Relaxed surfaces of GaSiAlHgAs4 (I-4)

Miller indices refer to the conventional cell with roughly a = 5.7 Å, c = 11.5 Å. A slab's termination, or an adsorbate's site, needn't be the most stable one. Unless it was free, the lattice is the bulk crystal's, which may come from another functional.

A (100) slab (4 Al, 16 As, 4 Ga, 4 Hg and 4 Si atoms), relaxed in r2SCAN:
32
Lattice="5.7048 0 0 0 11.5164 0 0 0 25.5069" pbc="T T F"
As 4.818 2.148 7.142
As 0.801 4.014 7.202
Hg 3.733 7.2 8.247
Al 2.847 3.05 8.424
Si 5.615 5.559 8.789
Ga 5.404 0.651 8.97
As 1.386 7.157 9.777
As 4.161 10.203 9.796
As 1.763 1.411 9.916
As 4.063 4.379 10.072
Al 0.01 8.774 11.134
Hg 0.068 2.834 11.35
Ga 2.739 5.883 11.444
Si 2.953 11.512 11.37
As 4.423 7.215 12.643
As 1.431 10.181 12.574
As 4.134 1.456 12.863
As 1.421 4.423 12.933
Ga 0.114 0.125 14.063
Si 5.604 5.754 14.137
Hg 2.785 8.592 14.156
Al 2.842 3.016 14.373
As 4.494 10.137 15.435
As 1.09 7.17 15.591
As 1.467 1.399 15.73
As 4.396 4.445 15.711
Ga 3.153 6.409 16.537
Si 2.942 11.317 16.718
Al 0.005 8.809 17.083
Hg 4.824 1.442 17.26
As 2.052 9.772 18.305
As 3.739 7.906 18.365

A (100) slab (4 Al, 16 As, 4 Ga, 4 Hg and 4 Si atoms), relaxed in r2SCAN with the first 16 atoms held:
32
Lattice="5.7048 0 0 0 11.5164 0 0 0 26.9544" pbc="T T F"
Si 2.852 0 11.327
Hg 0 2.879 11.327
Ga 2.852 5.758 11.327
Al 0 8.637 11.327
As 1.405 10.15 12.635
As 4.397 7.124 12.732
As 4.16 1.366 12.775
As 1.448 4.392 12.872
Ga 0 0 14.18
Al 2.852 2.879 14.18
Si 0 5.758 14.18
Hg 2.852 8.637 14.18
As 4.257 4.392 15.488
As 1.544 1.366 15.584
As 1.308 7.124 15.627
As 4.3 10.15 15.724
As 4.911 1.943 7.115
As 0.86 3.837 7.245
Al 2.91 2.813 8.295
Ga 5.376 0.457 9.004
Si 0.287 5.178 9.097
As 4.016 4.346 9.828
As 1.418 7.11 9.765
As 1.697 1.384 9.889
As 4.116 10.081 9.908
Ga 3.291 6.237 16.665
Si 2.913 0.078 16.959
Hg 4.892 1.739 17.041
Al 0.102 8.765 17.119
As 4.658 7.007 18.515
As 1.352 10.594 18.471
Hg 2.973 8.773 18.986

A (102) slab (6 Al, 24 As, 6 Ga, 6 Hg and 6 Si atoms), relaxed in r2SCAN with the first 16 atoms held:
48
Lattice="5.7048 0 0 0 16.2113 0 0 0 24.4743" pbc="T T F"
As 1.544 16.193 11.123
Al 2.852 2.045 11.19
Ga 2.852 6.098 11.19
As 1.308 8.057 11.153
Hg 2.852 10.151 11.19
As 1.405 12.313 11.157
Si 2.852 14.204 11.19
As 1.448 4.041 11.325
As 4.397 6.08 13.149
Hg 0 0.038 13.216
As 4.257 2.2 13.184
Si 0 4.091 13.216
Al 0 8.143 13.216
Ga 0 12.196 13.216
As 4.16 14.155 13.179
As 4.3 10.139 13.352
As 1.602 4.004 6.668
As 1.232 11.999 6.892
As 1.095 0.334 6.951
As 1.185 8.065 7.126
Hg 2.316 14.282 7.447
Al 2.478 6.062 7.611
Si 2.407 2.088 7.668
Ga 2.473 10.112 7.716
Hg 0.201 4.068 8.976
Al 0.096 12.192 9.05
As 4.453 10.106 9.116
Ga 5.673 16.174 9.148
As 4.213 2.029 9.155
As 4.302 6.163 9.17
Si 5.694 8.097 9.161
As 4.264 14.148 9.244
Ga 2.832 2.155 15.226
As 1.364 4.133 15.157
As 1.471 8.217 15.183
As 1.516 12.158 15.214
Si 2.841 10.178 15.273
Al 2.903 14.183 15.306
As 1.549 0.047 15.354
Hg 3.131 6.148 15.507
Si 5.333 0.136 16.585
Al 5.313 4.158 16.811
Ga 5.304 8.121 16.813
Hg 5.226 12.134 16.916
As 4.185 2.041 17.322
As 3.838 10.001 17.403
As 4.202 14.514 17.378
As 4.407 6.117 17.843

A (121) slab (5 Al, 20 As, 5 Ga, 5 Hg and 5 Si atoms), relaxed in r2SCAN with the first 14 atoms held:
40
Lattice="7.0306 0 0 -0.0872 10.7009 0 0 0 26.173" pbc="T T F"
Hg 1.114 8.401 11.008
As 2.237 2.236 11.233
Si 0 1.521 11.63
As 1.139 6.018 12.052
Al 5.83 5.341 12.253
As 6.944 10.055 12.619
Ga 4.629 9.161 12.876
As 5.968 3.056 13.109
Hg 3.515 2.281 13.499
As 4.551 6.816 13.724
Si 2.314 6.101 14.121
As 3.454 10.599 14.543
Al 1.114 9.922 14.744
As 2.315 3.935 15.11
As 3.22 8.363 7.233
As 2.536 0.037 7.516
As 1.615 4.543 7.917
Al 1.411 6.918 7.97
Ga 0.291 10.571 8.584
Hg 6.27 4.237 8.734
As 6.632 8.29 8.69
Si 4.408 7.777 9.251
As 5.903 1.571 9.52
Al 3.528 0.729 9.691
As 4.519 5.517 10.108
Ga 2.219 4.559 10.323
As 3.539 9.28 10.782
Ga -0.016 3.014 15.327
As 1.154 7.612 15.535
As 6.872 0.66 16.223
Hg 5.601 7.114 16.169
Si 4.585 0.008 16.678
As 5.891 4.601 16.903
Al 3.612 3.732 17.293
Ga 2.697 7.412 17.424
As 4.633 8.727 17.982
Hg 1.36 1.518 18.145
As 3.899 1.527 18.342
Si 0.602 4.015 18.36
As 2.404 5.383 18.801

A (110) slab (3 Al, 12 As, 3 Ga, 3 Hg and 3 Si atoms), relaxed in r2SCAN with the first 8 atoms held:
24
Lattice="7.0306 0 0 -2.4016 6.6077 0 0 0 24.3919" pbc="T T F"
As 2.314 5.683 11.104
Ga 0 0 11.203
Si 2.314 3.304 11.203
As 0.078 2.492 11.301
Hg 3.515 0 13.22
As 3.49 2.601 13.151
Al -1.201 3.304 13.22
As -1.34 5.743 13.288
As -0.002 2.379 6.651
As 2.295 5.915 7.004
Si 6.748 0.306 7.672
Ga 1.966 3.496 7.651
Hg -1.053 3.184 9.028
As -1.225 5.852 9.126
Al 1.13 6.596 9.122
As 3.429 2.446 9.285
As 0.015 2.386 15.132
Si 0.027 0.005 15.266
Ga 2.347 3.248 15.311
As 2.425 5.755 15.345
Al 3.217 0.314 16.702
Hg 5.438 3.476 16.864
As -1.359 6.049 17.282
As 3.139 2.547 17.508
